Relaxed surfaces of PaTa2B3O12 (P-1)

Miller indices refer to the conventional cell with roughly a = 8.5 Å, b = 8.5 Å, c = 5.3 Å, alpha = 83.8°, beta = 83.8°, gamma = 64.4°. A slab's termination, or an adsorbate's site, needn't be the most stable one. Unless it was free, the lattice is the bulk crystal's, which may come from another functional.

A (10-1) slab (18 B, 72 O, 6 Pa and 12 Ta atoms), relaxed in r2SCAN:
108
Lattice="8.512 0 0 -4.116 9.5968 0 0 0 27.1711" pbc="T T F"
O 3.446 4.806 7.721
O -0.46 8.113 7.875
O -0.641 1.494 7.975
B -1.796 8.157 8.13
B 2.191 4.797 8.177
B 6.55 1.458 8.283
O -1.009 4.744 8.323
O -2.584 7.006 8.305
O 2.951 7.937 8.26
O 3.088 1.66 8.368
O 5.719 2.583 8.401
O -2.594 9.291 8.383
O 1.414 3.656 8.508
O 5.679 0.396 8.631
O 1.401 5.903 8.579
Pa 5.481 4.757 8.705
Ta 1.158 1.669 8.953
Ta 1.17 7.976 8.999
Ta 4.275 1.579 9.836
Pa 4.4 8.028 9.801
Ta 0.14 4.831 9.929
O 4.126 3.563 10.205
O 4.132 5.845 10.197
O -0.035 0.579 10.275
O -0.04 2.828 10.253
O -0.051 6.884 10.279
O -0.005 9.161 10.281
O 2.272 1.609 10.579
O -1.812 4.891 10.593
O 2.322 7.941 10.656
O 6.35 1.665 10.833
O 1.989 4.744 10.896
B 3.471 4.709 10.904
B -0.693 1.707 10.967
B -0.651 8.039 11.029
O -2.116 8.082 10.987
O 3.983 1.591 11.938
B 2.525 1.608 12.034
B -1.581 4.93 12.042
O -0.096 4.869 12.031
B 2.658 7.893 12.1
O 4.136 7.967 12.078
O -0.422 1.66 12.418
O 3.66 4.74 12.352
O -0.434 8.039 12.481
O 6.324 3.776 12.707
O -2.178 6.087 12.704
O 1.917 0.496 12.78
O 1.938 2.742 12.78
O 2.01 6.776 12.802
O 2.026 8.999 12.792
Pa 5.915 1.579 13.019
Ta 1.661 4.779 13.031
Ta -2.508 8.078 13.043
Ta 0.738 1.657 14.141
Ta 0.79 7.956 14.128
Pa 4.996 4.858 14.152
O 0.461 3.695 14.392
O 0.482 5.94 14.391
O 4.769 7.034 14.379
O -3.727 9.258 14.369
O 4.577 0.35 14.467
O 4.587 2.66 14.464
O -1.283 7.994 14.69
O 7.251 1.696 14.819
O 2.821 4.776 14.753
B 3.98 1.507 15.129
O 2.495 1.567 15.14
B -0.126 4.828 15.137
O 2.658 8.066 15.093
B 4.137 8.14 15.071
O -1.585 4.845 15.233
B -1.066 7.994 16.142
B 3.091 4.729 16.204
O 0.398 7.951 16.185
O 0.41 1.693 16.275
B 7.44 1.728 16.267
O 4.561 4.771 16.339
O 4.473 8.093 16.515
O 4.211 1.546 16.578
O 0.127 4.828 16.593
O 2.439 3.608 16.918
O 2.433 5.857 16.896
O -1.712 6.872 16.89
O -1.666 9.149 16.892
O 6.779 0.591 16.974
O 6.784 2.874 16.966
Ta 2.259 1.605 17.243
Ta -1.876 4.857 17.335
Pa 2.395 8.006 17.371
Ta 1.24 4.768 18.218
Ta -2.887 8.057 18.173
Pa 5.43 1.68 18.466
O 5.232 6.04 18.541
O 0.998 0.533 18.592
O 0.985 2.781 18.663
O 3.408 1.693 18.848
O 5.192 3.853 18.77
O -0.689 4.777 18.803
O 0.877 6.743 18.788
B 4.361 4.978 18.888
O 3.844 8.096 18.912
O 0.867 9.027 18.866
B 0.208 1.639 18.994
B 0.079 7.877 19.041
O 3.04 4.942 19.196
O -1.258 7.92 19.296
O 7.465 1.631 19.45

A (110) slab (12 B, 48 O, 4 Pa and 8 Ta atoms), relaxed in r2SCAN:
72
Lattice="5.3003 0 0 0.035 9.1082 0 0 0 29.6925" pbc="T T F"
O 3.043 6.675 7.831
O 0.226 7.242 7.866
O 5.256 4.021 8.408
O 2.731 0.228 8.631
Pa 1.4 5.738 8.725
Ta 4.067 7.835 9.002
B 4.283 3.552 9.183
B 1.664 0.736 9.275
O 2.99 4.079 9.312
O 0.337 0.275 9.354
O 5.033 6.381 10.121
O 1.701 1.826 10.193
O 4.354 2.55 10.18
O 2.527 7.112 10.169
O 1.132 4.714 10.884
O 3.944 8.734 10.951
Ta 5.289 1.106 11.285
Ta 2.596 3.361 11.28
B 5.246 5.504 11.284
B 2.753 7.929 11.336
O 1.541 8.76 11.634
O 4.04 4.725 11.692
O 3.652 1.958 12.358
O 0.997 2.564 12.387
O 0.128 6.257 12.52
O 2.951 7.069 12.54
O 5.007 0.409 13.211
O 2.332 4.158 13.222
B 3.839 1.202 13.608
B 1.128 3.388 13.629
Pa 1.152 7.839 13.642
Ta 3.8 5.533 13.663
O 2.702 0.342 13.975
O 5.246 4.179 14.052
O 4.071 1.985 14.84
O 2.209 6.263 14.826
O 1.298 2.635 14.866
O 4.737 6.913 14.853
O 3.562 4.719 15.641
O 0.805 8.556 15.718
Ta 5.007 3.365 16.029
Pa 2.356 1.06 16.051
B 2.38 5.51 16.063
B 4.968 7.696 16.085
O 1.176 4.74 16.471
O 3.801 8.489 16.482
O 0.557 1.829 17.153
O 3.38 2.642 17.173
O 2.51 6.334 17.306
O 5.156 6.94 17.334
O 4.768 4.173 18.001
O 1.966 0.139 18.059
B 0.755 0.969 18.357
B 3.562 3.394 18.409
Ta 0.911 5.537 18.412
Ta 3.519 7.792 18.407
O 4.863 0.164 18.741
O 2.376 4.184 18.809
O 0.981 1.786 19.523
O 4.454 6.348 19.512
O 1.806 7.073 19.499
O 3.774 2.517 19.572
O 3.17 8.624 20.339
O 0.518 4.82 20.38
B 1.843 8.162 20.417
B 4.525 5.346 20.509
Ta 4.74 1.064 20.69
Pa 2.107 3.16 20.968
O 0.776 8.671 21.061
O 3.552 4.877 21.285
O 3.281 1.656 21.827
O 0.464 2.223 21.862

A (120) slab (18 B, 72 O, 6 Pa and 12 Ta atoms), relaxed in r2SCAN:
108
Lattice="5.3003 0 0 0.9206 15.3537 0 0 0 27.2959" pbc="T T F"
O 5.138 6.132 7.703
O 1.19 0.709 7.939
O 3.622 11.153 8.038
B 4.11 6.911 8.082
B 0.117 1.474 8.276
O 2.825 6.388 8.332
O 1.215 9.074 8.32
O 2.871 3.563 8.387
O 4.135 8.276 8.433
B 2.562 11.93 8.354
O 5.061 13.933 8.402
O 5.468 2.848 8.505
O 4.094 1.108 8.598
O 1.209 11.573 8.601
O 2.555 13.333 8.595
Pa 1.23 4.79 8.788
Ta 5.063 10.102 9.027
Ta 3.536 15.112 9.004
Pa 2.275 8.087 9.87
Ta 6.074 13.281 9.863
Ta 3.737 2.886 9.99
O 2.331 1.415 10.278
O 4.747 4.612 10.303
O 0.808 6.439 10.307
O 3.457 9.894 10.318
O 4.842 11.707 10.345
O 1.883 14.979 10.288
O 4.487 14.473 10.612
O 2.159 4.068 10.678
O 0.582 9.288 10.7
O 5.236 1.837 10.944
O 2.449 12.016 10.897
B 1.109 0.943 10.998
O 3.787 6.799 11.041
B 3.632 11.168 11.034
B 4.948 5.893 11.054
O 5.904 13.458 11.955
B 4.749 14.346 12.048
O 3.534 3.086 12.104
B 2.334 3.972 12.132
O 1.984 8.141 12.152
B 0.788 8.999 12.162
O 1.272 0.86 12.431
O 5.125 5.8 12.528
O 3.808 10.918 12.482
O 4.06 0.258 12.741
O 1.138 3.475 12.84
O 2.479 5.269 12.831
O 4.897 8.482 12.844
O 3.626 13.734 12.754
O 0.975 10.233 12.889
Ta 4.976 2.054 13.087
Ta 3.473 7.057 13.119
Pa 2.017 12.171 13.058
Pa 2.306 0.008 14.237
Ta 0.85 5.123 14.177
Ta 4.648 10.125 14.209
O 3.348 1.946 14.407
O 4.726 3.697 14.452
O 1.844 6.91 14.465
O 3.185 8.704 14.456
O 1.617 13.799 14.542
O 5.563 11.922 14.555
O 0.515 1.261 14.813
O 4.498 6.38 14.768
O 3.051 11.319 14.864
B 3.535 3.18 15.134
O 2.339 4.038 15.144
B 1.989 8.207 15.164
O 0.79 9.093 15.192
B 5.795 13.187 15.248
O 4.64 14.075 15.341
B 4.675 6.286 16.242
B 0.691 1.012 16.262
O 0.536 5.381 16.254
B 3.215 11.236 16.298
O 1.874 0.163 16.399
O 4.388 10.342 16.352
O 3.741 2.891 16.596
O 2.165 8.111 16.618
O 6.057 13.06 16.684
O 4.781 0.472 16.951
O 0.866 2.286 16.978
O 3.515 5.74 16.989
O 4.877 7.568 16.993
O 1.993 10.764 17.018
O 3.361 12.555 17.007
Ta 0.586 9.294 17.306
Pa 2.048 4.093 17.426
Ta 4.47 14.252 17.433
Ta 4.561 2.077 18.269
Ta 1.707 12.421 18.292
Pa 3.093 7.389 18.508
O 3.114 0.607 18.694
O 5.529 11.071 18.698
O 2.689 14.2 18.7
O 4.155 9.331 18.791
B 1.761 0.249 18.942
O 5.489 3.903 18.863
O 1.452 8.616 18.909
O 5.483 13.6 18.894
O 3.108 3.106 18.976
O 1.498 5.792 18.964
B 4.206 10.705 19.02
B 5.513 5.268 19.214
O 0.701 1.027 19.258
O 3.133 11.47 19.357
O 4.485 6.047 19.593

A (210) slab (18 B, 72 O, 6 Pa and 12 Ta atoms), relaxed in r2SCAN:
108
Lattice="5.3003 0 0 -0.8157 15.4469 0 0 0 27.0983" pbc="T T F"
O -0.77 15.398 7.672
O 1.527 5.381 7.878
O 3.201 10.483 7.936
B 3.542 14.615 8.107
B 0.481 4.59 8.236
O 4.411 7.376 8.164
B 2.107 9.716 8.175
O 3.239 2.462 8.315
O 2.099 8.297 8.39
O 0.767 10.173 8.354
O 0.774 12.721 8.369
O 2.244 15.045 8.423
O 0.556 3.223 8.488
O 3.548 13.259 8.469
O 4.445 4.915 8.56
Pa 1.573 1.23 8.727
Ta 2.99 6.306 8.913
Ta 4.575 11.593 8.952
Pa 0.231 8.297 9.693
Ta 4.113 3.172 9.905
Ta 1.753 13.448 9.864
O 5.114 1.38 10.182
O 2.718 4.645 10.224
O 1.369 6.457 10.225
O 0.364 14.957 10.183
O 4.268 10.029 10.273
O 2.875 11.803 10.258
O 3.856 6.977 10.544
O 2.547 2.002 10.581
O 0.165 12.306 10.608
O 1.913 9.604 10.834
O 3.259 14.6 10.839
B 5.259 0.04 10.872
O 0.325 4.315 10.921
B 1.533 5.169 10.958
B 3.055 10.528 10.976
B 2.738 2.147 12.019
O 3.931 3.032 12.006
B 4.136 7.132 11.996
O -0.037 8.047 11.968
O 1.544 13.357 11.98
B 0.329 12.496 12.066
O 0.124 0.155 12.309
O 1.667 5.339 12.418
O 3.27 10.64 12.425
O 2.937 0.824 12.671
O 1.546 2.722 12.675
O 4.323 5.877 12.719
O 2.982 7.644 12.725
O 0.498 11.25 12.795
O 4.452 13.01 12.762
Ta 0.04 4.153 13.006
Pa 1.506 9.284 13.012
Ta 3.004 14.391 12.957
Pa 1.186 0.983 14.087
Ta 2.652 6.114 14.092
Ta 4.172 11.324 14.141
O 2.724 12.704 14.336
O 1.378 14.464 14.303
O 5.011 2.623 14.373
O 3.669 4.391 14.38
O 1.146 7.546 14.424
O -0.245 9.444 14.428
O 1.025 4.928 14.68
O 3.906 15.075 14.673
O 2.567 10.113 14.789
B 1.547 13.219 15.033
O 2.729 2.221 15.13
B 3.857 3.136 15.102
O 4.061 7.235 15.092
B -0.046 8.12 15.079
O 0.332 12.358 15.119
B 1.159 5.098 16.141
B 4.122 15.187 16.122
O 2.367 5.953 16.177
B 2.733 10.228 16.226
O 0.778 0.664 16.265
O 3.917 11.114 16.259
O 0.145 8.266 16.518
O 1.711 13.409 16.49
O 4.136 3.29 16.554
O 3.724 0.239 16.825
O 4.301 13.912 16.84
O 1.323 3.811 16.873
O -0.026 5.623 16.874
O 2.878 8.888 16.916
O 1.512 10.758 16.915
Ta 3.879 7.096 17.193
Ta 0.124 12.266 17.234
Pa 2.461 1.97 17.405
Ta 2.601 14.122 18.147
Ta 5.003 3.962 18.185
Pa 1.118 9.037 18.372
O 3.547 5.353 18.538
O 2.136 7.044 18.61
O 3.628 12.456 18.629
O 1.925 0.094 18.744
O 0.593 1.97 18.708
O -0.368 10.669 18.675
O 1.102 12.993 18.729
O 4.753 7.805 18.783
B 0.585 0.551 18.923
O 3.581 2.891 18.935
B 2.21 5.678 18.862
B 3.634 11.099 18.991
O 1.164 4.886 19.22
O 3.975 15.231 19.163
O 2.646 10.316 19.426
